Relaxed structures from a DFT study of O on S's site in free-standing monolayer MoS2 (2H) under 4% biaxial tension

They can include metastable forms and reference structures, such as a clean host or a free molecule. Learned potentials proposed many of the starting structures, and made any amorphous part.

A slab (Mo36OS71, charge +2), relaxed in r2SCAN+rVV10:
108
Lattice="19.7951 0 0 -9.8976 17.1431 0 0 0 19" pbc="T T F"
S 0.002 1.899 7.881
S 3.283 1.914 8.05
S 16.516 1.914 8.049
S -1.651 4.733 8.049
S 1.655 4.734 8.05
S -8.268 16.194 8.049
S 8.271 16.193 8.049
S 6.591 1.904 8.08
S 9.9 1.903 8.085
S 13.207 1.904 8.08
S 4.951 4.756 8.077
S 8.249 4.757 8.088
S 11.549 4.757 8.088
S 14.848 4.757 8.076
S -3.297 7.604 8.08
S 0.002 7.609 8.065
S 3.301 7.603 8.08
S 6.601 7.613 8.088
S 9.899 7.614 8.091
S 13.198 7.613 8.088
S -4.95 10.469 8.085
S -1.649 10.468 8.079
S 1.653 10.468 8.08
S 4.954 10.469 8.085
S 8.251 10.471 8.088
S 11.548 10.471 8.088
S -6.605 13.333 8.08
S -3.3 13.328 8.079
S 0.002 13.328 8.08
S 3.304 13.328 8.079
S 6.608 13.333 8.08
S 9.899 13.328 8.076
S -4.951 16.188 8.065
S -1.649 16.188 8.079
S 1.653 16.188 8.079
S 4.955 16.187 8.065
Mo 0.002 0.095 9.519
Mo -1.561 2.801 9.519
Mo 1.564 2.801 9.519
Mo 3.279 0.007 9.562
Mo 16.519 0.007 9.562
Mo 4.926 2.853 9.584
Mo 8.243 2.851 9.598
Mo 11.555 2.851 9.599
Mo 14.872 2.853 9.584
Mo 0.002 5.684 9.563
Mo 3.29 5.687 9.585
Mo 6.594 5.706 9.6
Mo 9.899 5.708 9.604
Mo 13.204 5.706 9.6
Mo 16.509 5.687 9.584
Mo -4.943 8.561 9.599
Mo -1.645 8.555 9.589
Mo 1.649 8.555 9.589
Mo 4.947 8.561 9.599
Mo 8.249 8.567 9.605
Mo 11.55 8.567 9.604
Mo -6.599 11.429 9.598
Mo -3.299 11.422 9.595
Mo 0.002 11.42 9.593
Mo 3.302 11.422 9.595
Mo 6.603 11.429 9.599
Mo 9.899 11.43 9.6
Mo -4.955 14.288 9.588
Mo -1.65 14.282 9.593
Mo 1.654 14.282 9.593
Mo 4.959 14.288 9.589
Mo 8.263 14.301 9.584
Mo 11.536 14.301 9.584
Mo -3.308 17.141 9.588
Mo 0.002 17.139 9.595
Mo 3.312 17.141 9.589
O 0.001 1.899 10.558
S 3.223 1.901 11.072
S 6.577 1.899 11.104
S 9.899 1.898 11.111
S 13.222 1.899 11.104
S 16.575 1.902 11.071
S -1.612 4.689 11.072
S 1.615 4.689 11.072
S 4.933 4.746 11.106
S 14.866 4.746 11.106
S 8.245 4.753 11.116
S 11.554 4.753 11.116
S -3.286 7.594 11.104
S 0.002 7.586 11.094
S 3.29 7.594 11.104
S 6.595 7.611 11.116
S 9.9 7.614 11.119
S 13.204 7.611 11.116
S -4.946 10.472 11.111
S -1.647 10.463 11.105
S 1.65 10.463 11.106
S 4.95 10.471 11.112
S 8.249 10.477 11.116
S 11.55 10.477 11.116
S -6.608 13.348 11.104
S -3.303 13.333 11.105
S 0.002 13.328 11.106
S 3.307 13.333 11.106
S 6.612 13.348 11.104
S 9.899 13.349 11.106
S -4.971 16.199 11.093
S -1.655 16.188 11.105
S 1.659 16.188 11.106
S 4.975 16.199 11.093
S -8.287 16.251 11.072
S 8.29 16.251 11.071

A slab (Mo36OS71, charge +2, net moment 2 μB), relaxed in r2SCAN+rVV10:
108
Lattice="19.7951 0 0 -9.8976 17.1431 0 0 0 19" pbc="T T F"
S -0.001 1.906 7.881
S 16.512 1.917 8.045
S -1.652 4.744 8.045
S 3.285 1.918 8.054
S 6.594 1.908 8.076
S 9.9 1.916 8.08
S 13.207 1.913 8.073
S 1.654 4.745 8.051
S 4.949 4.761 8.074
S 8.248 4.764 8.082
S 11.549 4.767 8.082
S 14.848 4.761 8.07
S -3.301 7.607 8.074
S 0.002 7.619 8.06
S 3.304 7.612 8.074
S 6.602 7.616 8.081
S 9.898 7.619 8.084
S 13.194 7.616 8.082
S -4.958 10.469 8.082
S -1.656 10.469 8.079
S 1.657 10.471 8.078
S 4.96 10.47 8.078
S 8.252 10.475 8.081
S 11.546 10.476 8.082
S -6.603 13.335 8.076
S -3.305 13.33 8.079
S -0.001 13.334 8.082
S 3.307 13.33 8.077
S 6.606 13.333 8.073
S 9.898 13.334 8.073
S -8.266 16.197 8.054
S -4.946 16.189 8.063
S -1.649 16.197 8.078
S 1.652 16.2 8.078
S 4.95 16.19 8.059
S 8.265 16.195 8.05
Mo -0.002 0.102 9.522
Mo -1.565 2.809 9.515
Mo 1.561 2.808 9.523
Mo 3.282 0.011 9.564
Mo 6.59 0.004 9.588
Mo 9.898 0.01 9.592
Mo 13.209 0.008 9.585
Mo 16.513 0.011 9.56
Mo 4.929 2.857 9.584
Mo 8.244 2.861 9.596
Mo 11.555 2.864 9.595
Mo 14.871 2.86 9.581
Mo 0 5.694 9.561
Mo 3.289 5.698 9.583
Mo 6.594 5.711 9.598
Mo 9.898 5.715 9.601
Mo 13.202 5.711 9.597
Mo 16.506 5.693 9.582
Mo -1.65 8.557 9.587
Mo 1.65 8.56 9.586
Mo 4.951 8.565 9.596
Mo 8.249 8.571 9.601
Mo 11.547 8.571 9.601
Mo 14.845 8.562 9.596
Mo -3.308 11.423 9.593
Mo -0.001 11.422 9.59
Mo 3.309 11.423 9.592
Mo 6.605 11.431 9.595
Mo 9.898 11.435 9.597
Mo 13.191 11.431 9.597
Mo -8.258 14.304 9.584
Mo -4.956 14.291 9.588
Mo -1.654 14.289 9.591
Mo 1.655 14.29 9.59
Mo 4.959 14.291 9.585
Mo 8.257 14.303 9.582
O 0 1.905 10.549
S 3.23 1.905 11.07
S 6.582 1.904 11.106
S 9.901 1.912 11.11
S 13.22 1.908 11.103
S 16.57 1.904 11.07
S -1.613 4.698 11.071
S 1.614 4.705 11.07
S 4.933 4.753 11.106
S 8.244 4.761 11.116
S 11.553 4.762 11.115
S 14.865 4.751 11.106
S -3.29 7.597 11.104
S 0.002 7.596 11.094
S 3.293 7.604 11.105
S 6.596 7.615 11.116
S 9.898 7.619 11.119
S 13.199 7.614 11.115
S -4.954 10.471 11.111
S -1.652 10.465 11.101
S 1.655 10.466 11.101
S 4.956 10.473 11.111
S 8.25 10.481 11.116
S 11.546 10.481 11.116
S -6.606 13.349 11.106
S -3.307 13.334 11.104
S 0.001 13.334 11.099
S 3.31 13.335 11.101
S 6.608 13.347 11.104
S 9.897 13.352 11.106
S -4.964 16.2 11.096
S -1.653 16.197 11.103
S 1.659 16.199 11.1
S 4.97 16.201 11.092
S 8.279 16.249 11.068
S -8.283 16.252 11.07

A slab (Mo36OS71, charge +1, net moment 1 μB), relaxed in r2SCAN+rVV10:
108
Lattice="19.7951 0 0 -9.8976 17.1431 0 0 0 19" pbc="T T F"
S 0.003 1.904 7.886
S 3.282 1.92 8.049
S 16.517 1.919 8.047
S -1.651 4.738 8.047
S 1.654 4.737 8.048
S 8.272 16.2 8.049
S 6.59 1.909 8.076
S 9.899 1.907 8.079
S 13.209 1.909 8.073
S 4.949 4.761 8.071
S 8.248 4.762 8.081
S 11.55 4.762 8.08
S 14.849 4.761 8.071
S -3.297 7.608 8.074
S 0 7.613 8.061
S 3.299 7.607 8.074
S 6.599 7.618 8.081
S 9.899 7.62 8.083
S 13.198 7.618 8.081
S -4.951 10.475 8.08
S -1.651 10.473 8.073
S 1.651 10.473 8.073
S 4.952 10.475 8.078
S 8.25 10.478 8.081
S 11.547 10.478 8.082
S -6.606 13.34 8.077
S -3.303 13.334 8.075
S 0 13.333 8.074
S 3.304 13.334 8.073
S 6.609 13.341 8.075
S 9.899 13.336 8.073
S -8.268 16.2 8.05
S -4.953 16.194 8.064
S -1.651 16.193 8.075
S 1.653 16.193 8.073
S 4.956 16.193 8.061
Mo 0.002 0.101 9.522
Mo -1.561 2.807 9.519
Mo 1.565 2.807 9.521
Mo 3.279 0.014 9.564
Mo 6.588 0.004 9.587
Mo 9.899 0.001 9.591
Mo 13.209 0.003 9.584
Mo 16.52 0.013 9.562
Mo 4.927 2.859 9.583
Mo 8.243 2.857 9.594
Mo 11.556 2.856 9.593
Mo 14.873 2.859 9.581
Mo -3.287 5.692 9.581
Mo 0.001 5.689 9.562
Mo 3.289 5.692 9.582
Mo 6.594 5.711 9.595
Mo 9.899 5.713 9.598
Mo 13.204 5.711 9.594
Mo -4.944 8.565 9.594
Mo -1.647 8.56 9.585
Mo 1.647 8.56 9.585
Mo 4.946 8.566 9.594
Mo 8.248 8.572 9.598
Mo 11.549 8.572 9.598
Mo -6.6 11.435 9.596
Mo -3.3 11.428 9.591
Mo 0 11.425 9.588
Mo 3.301 11.428 9.59
Mo 6.602 11.435 9.594
Mo 9.898 11.436 9.596
Mo -8.261 14.306 9.584
Mo -4.956 14.294 9.588
Mo -1.651 14.287 9.59
Mo 1.653 14.287 9.588
Mo 4.958 14.294 9.585
Mo 8.263 14.307 9.583
O 0.003 1.905 10.567
S 3.226 1.909 11.075
S 6.578 1.905 11.103
S 9.9 1.904 11.108
S 13.221 1.905 11.101
S 16.574 1.907 11.074
S -1.613 4.695 11.074
S 1.614 4.694 11.074
S 4.934 4.753 11.105
S 8.245 4.759 11.112
S 11.554 4.758 11.111
S 14.864 4.752 11.104
S -3.287 7.599 11.102
S 0.001 7.592 11.092
S 3.289 7.599 11.102
S 6.594 7.617 11.112
S 9.899 7.619 11.114
S 13.203 7.616 11.112
S -4.947 10.476 11.109
S -1.648 10.468 11.103
S 1.649 10.468 11.102
S 4.948 10.477 11.108
S 8.248 10.482 11.113
S 11.548 10.482 11.113
S -3.304 13.337 11.104
S 0.001 13.333 11.103
S 3.306 13.338 11.102
S -6.609 13.353 11.105
S 6.61 13.353 11.103
S 9.898 13.353 11.107
S -4.971 16.205 11.095
S -1.655 16.193 11.104
S 1.658 16.193 11.102
S 4.974 16.205 11.092
S -8.287 16.257 11.076
S 8.29 16.257 11.075

A slab (Mo36OS71), relaxed in r2SCAN+rVV10:
108
Lattice="19.7951 0 0 -9.8976 17.1431 0 0 0 19" pbc="T T F"
S 0.001 1.905 7.883
S 3.282 1.921 8.041
S 16.515 1.92 8.041
S -1.653 4.738 8.041
S 1.654 4.738 8.041
S -8.27 16.199 8.041
S 8.272 16.199 8.041
S 6.589 1.91 8.071
S 9.898 1.908 8.077
S 13.207 1.91 8.071
S 4.949 4.762 8.067
S 8.248 4.763 8.079
S 11.549 4.762 8.079
S 14.847 4.762 8.067
S -3.298 7.608 8.071
S 0.001 7.613 8.057
S 3.3 7.608 8.071
S 6.599 7.618 8.079
S 9.898 7.619 8.082
S 13.197 7.618 8.079
S -4.951 10.474 8.077
S -1.651 10.473 8.072
S 1.652 10.473 8.072
S 4.953 10.474 8.077
S 8.25 10.477 8.079
S 11.547 10.477 8.079
S -6.607 13.339 8.071
S -3.303 13.334 8.072
S 0.001 13.333 8.072
S 3.304 13.334 8.072
S 6.609 13.339 8.071
S 9.898 13.334 8.067
S -4.954 16.194 8.057
S -1.651 16.194 8.072
S 1.653 16.194 8.072
S 4.955 16.194 8.057
Mo 0.001 0.1 9.515
Mo -1.562 2.807 9.515
Mo 1.564 2.808 9.515
Mo 3.277 0.013 9.558
Mo 6.587 0.004 9.584
Mo 9.898 0.002 9.59
Mo 13.21 0.004 9.584
Mo 16.52 0.013 9.558
Mo 4.925 2.86 9.579
Mo 8.242 2.857 9.594
Mo 11.555 2.857 9.594
Mo 14.871 2.86 9.579
Mo 0.001 5.688 9.558
Mo 3.29 5.692 9.579
Mo 6.593 5.711 9.595
Mo 9.898 5.713 9.599
Mo 13.203 5.711 9.594
Mo 16.506 5.692 9.579
Mo -4.945 8.565 9.593
Mo -1.647 8.559 9.584
Mo 1.648 8.559 9.584
Mo 4.946 8.565 9.594
Mo 8.248 8.572 9.599
Mo 11.549 8.572 9.599
Mo -6.601 11.435 9.593
Mo -3.301 11.428 9.59
Mo 0.001 11.425 9.588
Mo 3.302 11.427 9.59
Mo 6.603 11.435 9.594
Mo 9.898 11.435 9.595
Mo -4.958 14.294 9.584
Mo -1.652 14.288 9.588
Mo 1.653 14.288 9.588
Mo 4.959 14.294 9.584
Mo 8.263 14.305 9.58
Mo 11.533 14.306 9.58
O -0.001 1.905 10.568
S 3.223 1.908 11.072
S 6.575 1.906 11.103
S 9.898 1.904 11.109
S 13.222 1.906 11.103
S 16.574 1.907 11.073
S -1.613 4.694 11.072
S 1.614 4.693 11.073
S 4.932 4.752 11.105
S 8.243 4.759 11.114
S 11.553 4.759 11.114
S 14.864 4.752 11.105
S -3.287 7.598 11.103
S 0.001 7.589 11.091
S 3.289 7.598 11.103
S 6.593 7.616 11.114
S 9.898 7.619 11.117
S 13.203 7.616 11.114
S -4.948 10.476 11.109
S -1.648 10.467 11.103
S 1.649 10.467 11.104
S 4.949 10.476 11.11
S 8.248 10.482 11.114
S 11.548 10.483 11.114
S -3.306 13.339 11.103
S 0.001 13.333 11.105
S 3.307 13.339 11.104
S -6.611 13.354 11.103
S 6.612 13.354 11.103
S 9.898 13.353 11.105
S -4.974 16.206 11.091
S -1.657 16.194 11.103
S 1.658 16.194 11.104
S 4.976 16.206 11.091
S -8.288 16.257 11.072
S 8.29 16.256 11.073

A slab (Mo36OS71), relaxed in HSE06:
108
Lattice="19.6581 0 0 -9.829 17.0244 0 0 0 19" pbc="T T F"
S 0.001 1.891 7.893
S 3.258 1.907 8.048
S 16.402 1.907 8.046
S -1.641 4.704 8.047
S 1.642 4.704 8.048
S -8.213 16.088 8.048
S 8.216 16.087 8.047
S 6.544 1.897 8.077
S 9.829 1.895 8.082
S 13.115 1.897 8.075
S 4.915 4.729 8.072
S 8.191 4.73 8.085
S 11.468 4.73 8.084
S 14.744 4.729 8.071
S -3.276 7.555 8.076
S 0 7.561 8.062
S 3.277 7.555 8.076
S 6.554 7.565 8.085
S 9.829 7.566 8.088
S 13.105 7.566 8.085
S -4.918 10.402 8.083
S -1.64 10.4 8.077
S 1.64 10.4 8.077
S 4.918 10.402 8.082
S 8.193 10.404 8.085
S 11.467 10.404 8.085
S -6.562 13.246 8.077
S -3.28 13.241 8.078
S 0 13.241 8.078
S 3.281 13.241 8.077
S 6.563 13.246 8.075
S 9.83 13.241 8.072
S -4.919 16.081 8.064
S -1.64 16.082 8.078
S 1.64 16.082 8.077
S 4.92 16.081 8.061
Mo 0.001 0.098 9.515
Mo -1.553 2.788 9.514
Mo 1.554 2.788 9.515
Mo 3.255 0.013 9.557
Mo 6.541 0.004 9.582
Mo 9.829 0.002 9.587
Mo 13.118 0.004 9.58
Mo 16.405 0.013 9.554
Mo 4.892 2.841 9.577
Mo 8.185 2.838 9.591
Mo 11.475 2.838 9.59
Mo 14.768 2.841 9.575
Mo 0 5.649 9.555
Mo 3.268 5.652 9.576
Mo 6.548 5.672 9.592
Mo 9.83 5.674 9.596
Mo 13.111 5.672 9.591
Mo 16.391 5.652 9.576
Mo -4.911 8.506 9.591
Mo -1.636 8.5 9.581
Mo 1.637 8.5 9.581
Mo 4.912 8.506 9.591
Mo 8.191 8.513 9.597
Mo 11.468 8.512 9.597
Mo -3.278 11.348 9.588
Mo 0 11.346 9.586
Mo 3.279 11.348 9.587
Mo -6.556 11.355 9.591
Mo 6.557 11.355 9.591
Mo 9.829 11.356 9.592
Mo -4.924 14.195 9.582
Mo -1.641 14.189 9.586
Mo 1.642 14.189 9.585
Mo 4.925 14.195 9.58
Mo 8.207 14.206 9.576
Mo 11.453 14.205 9.577
O 0.002 1.891 10.558
S 3.202 1.895 11.063
S 6.53 1.893 11.092
S 9.83 1.892 11.098
S 13.13 1.893 11.091
S 16.457 1.894 11.061
S -1.603 4.663 11.062
S 1.603 4.663 11.062
S 4.899 4.72 11.095
S 8.186 4.726 11.103
S 11.473 4.726 11.103
S 14.761 4.719 11.094
S -3.265 7.545 11.092
S 0.001 7.537 11.08
S 3.266 7.545 11.092
S 6.548 7.563 11.103
S 9.83 7.566 11.107
S 13.111 7.563 11.103
S -4.914 10.403 11.099
S -1.637 10.395 11.093
S 1.638 10.395 11.092
S 4.915 10.404 11.098
S 8.191 10.41 11.103
S 11.468 10.41 11.104
S -3.283 13.246 11.093
S 0.001 13.241 11.094
S 3.284 13.246 11.092
S -6.565 13.261 11.093
S 6.566 13.261 11.091
S 9.829 13.26 11.095
S -8.23 16.142 11.062
S -4.939 16.093 11.082
S -1.645 16.082 11.093
S 1.647 16.082 11.092
S 4.941 16.093 11.079
S 8.231 16.142 11.061

A slab (Mo36OS71, charge -1, net moment 1 μB), relaxed in r2SCAN+rVV10:
108
Lattice="19.7951 0 0 -9.8976 17.1431 0 0 0 19" pbc="T T F"
S 0 1.904 7.881
S 3.282 1.919 8.043
S 16.514 1.919 8.044
S -1.654 4.739 8.043
S 1.655 4.74 8.044
S -8.269 16.198 8.044
S 8.269 16.196 8.044
S 6.591 1.91 8.075
S 9.898 1.908 8.083
S 13.207 1.909 8.076
S 4.949 4.762 8.071
S 8.248 4.761 8.086
S 11.549 4.762 8.086
S 14.846 4.762 8.073
S -3.299 7.608 8.076
S 0 7.614 8.062
S 3.299 7.608 8.076
S 6.599 7.618 8.086
S 9.897 7.619 8.09
S 13.197 7.617 8.087
S -4.952 10.474 8.083
S -1.651 10.472 8.077
S 1.652 10.473 8.077
S 4.951 10.474 8.083
S 8.249 10.475 8.086
S 11.547 10.476 8.086
S -6.607 13.337 8.076
S -3.302 13.333 8.077
S -0.001 13.333 8.077
S 3.302 13.332 8.077
S 6.608 13.338 8.075
S 9.897 13.332 8.071
S -4.954 16.193 8.061
S -1.652 16.193 8.077
S 1.652 16.194 8.077
S 4.952 16.193 8.062
Mo 0 0.1 9.513
Mo -1.563 2.807 9.512
Mo 1.562 2.806 9.513
Mo 3.276 0.013 9.557
Mo 6.587 0.004 9.586
Mo 9.898 0.001 9.593
Mo 13.209 0.003 9.586
Mo 16.518 0.013 9.559
Mo 4.925 2.859 9.581
Mo 8.242 2.856 9.597
Mo 11.555 2.856 9.597
Mo 14.872 2.858 9.582
Mo -3.288 5.692 9.582
Mo 0 5.688 9.558
Mo 3.29 5.692 9.58
Mo 6.593 5.71 9.598
Mo 9.898 5.712 9.604
Mo 13.203 5.71 9.599
Mo -4.945 8.565 9.598
Mo -1.647 8.558 9.586
Mo 1.648 8.559 9.586
Mo 4.945 8.565 9.597
Mo 8.247 8.571 9.603
Mo 11.548 8.571 9.604
Mo -6.601 11.434 9.598
Mo -3.301 11.427 9.594
Mo 0 11.425 9.591
Mo 3.301 11.427 9.593
Mo 6.602 11.435 9.597
Mo 9.898 11.435 9.598
Mo -4.958 14.293 9.586
Mo -1.653 14.287 9.591
Mo 1.652 14.287 9.591
Mo 4.958 14.293 9.586
Mo 8.262 14.304 9.581
Mo 11.534 14.305 9.581
O -0.001 1.905 10.563
S 3.22 1.907 11.069
S 6.575 1.905 11.103
S 9.897 1.903 11.111
S 13.222 1.904 11.103
S 16.577 1.907 11.07
S -1.612 4.691 11.07
S 1.614 4.692 11.069
S 4.93 4.751 11.104
S 8.242 4.757 11.115
S 11.554 4.758 11.116
S 14.865 4.751 11.105
S -3.286 7.597 11.103
S 0 7.588 11.09
S 3.288 7.597 11.102
S 6.593 7.616 11.115
S 9.897 7.619 11.119
S 13.203 7.615 11.116
S -4.948 10.477 11.111
S -1.648 10.466 11.104
S 1.649 10.467 11.103
S 4.947 10.477 11.11
S 8.248 10.482 11.115
S 11.548 10.483 11.115
S -3.306 13.339 11.104
S -0.001 13.334 11.105
S 3.306 13.338 11.103
S -6.61 13.353 11.103
S 6.612 13.354 11.103
S 9.897 13.354 11.105
S -4.977 16.207 11.09
S -1.658 16.193 11.104
S 1.658 16.194 11.104
S 4.975 16.205 11.09
S -8.29 16.257 11.068
S 8.29 16.255 11.069

A slab (Mo36OS71, charge -2), relaxed in r2SCAN+rVV10:
108
Lattice="19.7951 0 0 -9.8976 17.1431 0 0 0 19" pbc="T T F"
S 0.001 1.904 7.888
S 3.283 1.919 8.053
S 6.588 1.909 8.081
S 9.897 1.907 8.084
S 13.208 1.909 8.079
S 16.514 1.918 8.051
S -1.653 4.739 8.051
S 1.653 4.738 8.053
S 4.947 4.76 8.078
S 8.246 4.761 8.086
S 11.548 4.761 8.085
S 14.848 4.76 8.076
S -3.298 7.607 8.079
S -0.001 7.612 8.066
S 3.298 7.607 8.08
S 6.597 7.617 8.086
S 9.897 7.619 8.087
S 13.197 7.618 8.086
S -4.951 10.475 8.085
S -1.652 10.473 8.08
S 1.651 10.472 8.079
S 4.951 10.474 8.084
S 8.248 10.477 8.086
S 11.547 10.478 8.087
S -6.608 13.34 8.082
S -3.303 13.334 8.081
S -0.001 13.333 8.08
S 3.303 13.333 8.079
S 6.608 13.34 8.079
S 9.897 13.334 8.077
S -8.269 16.198 8.054
S -4.954 16.193 8.069
S -1.652 16.193 8.081
S 1.652 16.193 8.079
S 4.954 16.193 8.066
S 8.27 16.198 8.052
Mo 0.001 0.101 9.52
Mo -1.562 2.806 9.517
Mo 1.562 2.806 9.52
Mo 3.277 0.013 9.566
Mo 6.587 0.004 9.59
Mo 9.898 0.001 9.594
Mo 13.208 0.003 9.587
Mo 16.519 0.013 9.563
Mo 4.926 2.859 9.587
Mo 8.242 2.856 9.597
Mo 11.554 2.856 9.595
Mo 14.871 2.858 9.584
Mo -0.001 5.687 9.563
Mo 3.288 5.692 9.585
Mo 6.592 5.71 9.597
Mo 9.897 5.713 9.599
Mo 13.202 5.71 9.595
Mo 16.506 5.693 9.584
Mo -4.945 8.565 9.596
Mo -1.648 8.559 9.587
Mo 1.647 8.559 9.587
Mo 4.944 8.565 9.596
Mo 8.247 8.571 9.599
Mo 11.548 8.571 9.599
Mo -6.601 11.434 9.597
Mo -3.301 11.427 9.594
Mo 0 11.425 9.591
Mo 3.3 11.427 9.592
Mo 6.601 11.434 9.596
Mo 9.897 11.435 9.597
Mo -4.958 14.293 9.59
Mo -1.652 14.287 9.592
Mo 1.652 14.287 9.591
Mo 4.958 14.293 9.587
Mo 8.261 14.305 9.585
Mo 11.533 14.304 9.587
O 0.001 1.905 10.568
S 3.222 1.909 11.074
S 6.577 1.905 11.104
S 9.899 1.904 11.107
S 13.22 1.904 11.101
S 16.574 1.908 11.072
S -1.615 4.692 11.071
S 1.613 4.692 11.072
S 4.932 4.752 11.105
S 8.244 4.759 11.11
S 11.552 4.758 11.109
S 14.862 4.752 11.103
S -3.289 7.598 11.101
S -0.001 7.589 11.09
S 3.288 7.599 11.102
S 6.593 7.616 11.11
S 9.897 7.618 11.112
S 13.201 7.615 11.109
S -4.948 10.475 11.107
S -1.649 10.467 11.102
S 1.648 10.468 11.101
S 4.948 10.476 11.107
S 8.247 10.481 11.11
S 11.547 10.481 11.11
S -3.305 13.337 11.104
S 0.001 13.333 11.103
S 3.306 13.338 11.101
S -6.61 13.352 11.104
S 6.609 13.352 11.102
S 9.896 13.351 11.105
S -4.974 16.205 11.093
S -1.656 16.193 11.103
S 1.658 16.193 11.102
S 4.974 16.205 11.09
S -8.291 16.256 11.073
S 8.291 16.256 11.073

A slab (Mo36OS71, charge -2), relaxed in r2SCAN+rVV10:
108
Lattice="19.7951 0 0 -9.8976 17.1431 0 0 0 19" pbc="T T F"
S 0.002 1.904 7.889
S 3.282 1.919 8.054
S 6.588 1.909 8.081
S 9.898 1.907 8.083
S 13.208 1.909 8.078
S 16.514 1.918 8.051
S -1.653 4.739 8.052
S 1.653 4.738 8.054
S 4.947 4.76 8.078
S 8.246 4.761 8.086
S 11.548 4.761 8.084
S 14.848 4.76 8.076
S -3.298 7.607 8.079
S 0 7.612 8.067
S 3.297 7.606 8.08
S 6.597 7.617 8.085
S 9.897 7.619 8.086
S 13.197 7.618 8.085
S -4.951 10.475 8.084
S -1.651 10.472 8.079
S 1.651 10.472 8.079
S 4.951 10.474 8.083
S 8.248 10.477 8.085
S 11.547 10.478 8.086
S -6.608 13.34 8.081
S -3.303 13.334 8.08
S 0 13.333 8.079
S 3.303 13.333 8.079
S 6.608 13.34 8.079
S 9.897 13.335 8.077
S -8.269 16.198 8.054
S -4.954 16.193 8.069
S -1.652 16.193 8.08
S 1.652 16.193 8.078
S 4.955 16.193 8.066
S 8.27 16.198 8.052
Mo 0.001 0.1 9.52
Mo -1.562 2.806 9.518
Mo 1.562 2.805 9.521
Mo 3.277 0.013 9.565
Mo 6.588 0.004 9.589
Mo 9.898 0.001 9.593
Mo 13.208 0.003 9.586
Mo 16.519 0.012 9.563
Mo 4.926 2.859 9.587
Mo 8.242 2.856 9.596
Mo 11.554 2.856 9.594
Mo 14.871 2.858 9.584
Mo -0.001 5.687 9.564
Mo 3.289 5.692 9.586
Mo 6.592 5.71 9.597
Mo 9.897 5.713 9.598
Mo 13.202 5.71 9.595
Mo 16.506 5.692 9.584
Mo -4.945 8.565 9.595
Mo -1.648 8.559 9.587
Mo 1.647 8.559 9.588
Mo 4.944 8.565 9.596
Mo 8.247 8.571 9.598
Mo 11.548 8.572 9.598
Mo -6.601 11.434 9.596
Mo -3.301 11.427 9.593
Mo 0 11.425 9.591
Mo 3.3 11.427 9.592
Mo 6.601 11.434 9.595
Mo 9.897 11.435 9.596
Mo -4.958 14.293 9.589
Mo -1.652 14.287 9.591
Mo 1.652 14.287 9.59
Mo 4.958 14.293 9.587
Mo 8.261 14.305 9.585
Mo 11.533 14.304 9.586
O 0.002 1.904 10.57
S 3.222 1.909 11.075
S 6.577 1.905 11.103
S 9.899 1.904 11.106
S 13.219 1.904 11.1
S 16.574 1.908 11.072
S -1.616 4.692 11.072
S 1.613 4.692 11.074
S 4.933 4.752 11.105
S 8.244 4.759 11.11
S 11.552 4.758 11.108
S 14.862 4.752 11.103
S -3.289 7.599 11.101
S -0.001 7.59 11.091
S 3.288 7.599 11.102
S 6.593 7.616 11.11
S 9.897 7.619 11.111
S 13.201 7.616 11.109
S -4.948 10.476 11.107
S -1.649 10.468 11.102
S 1.649 10.468 11.101
S 4.948 10.476 11.106
S 8.247 10.481 11.109
S 11.547 10.481 11.109
S -3.305 13.337 11.103
S 0.001 13.333 11.102
S 3.306 13.338 11.101
S -6.61 13.352 11.103
S 6.61 13.352 11.101
S 9.897 13.351 11.104
S -4.974 16.205 11.092
S -1.656 16.193 11.102
S 1.657 16.193 11.101
S 4.974 16.205 11.089
S -8.29 16.255 11.073
S 8.29 16.256 11.073
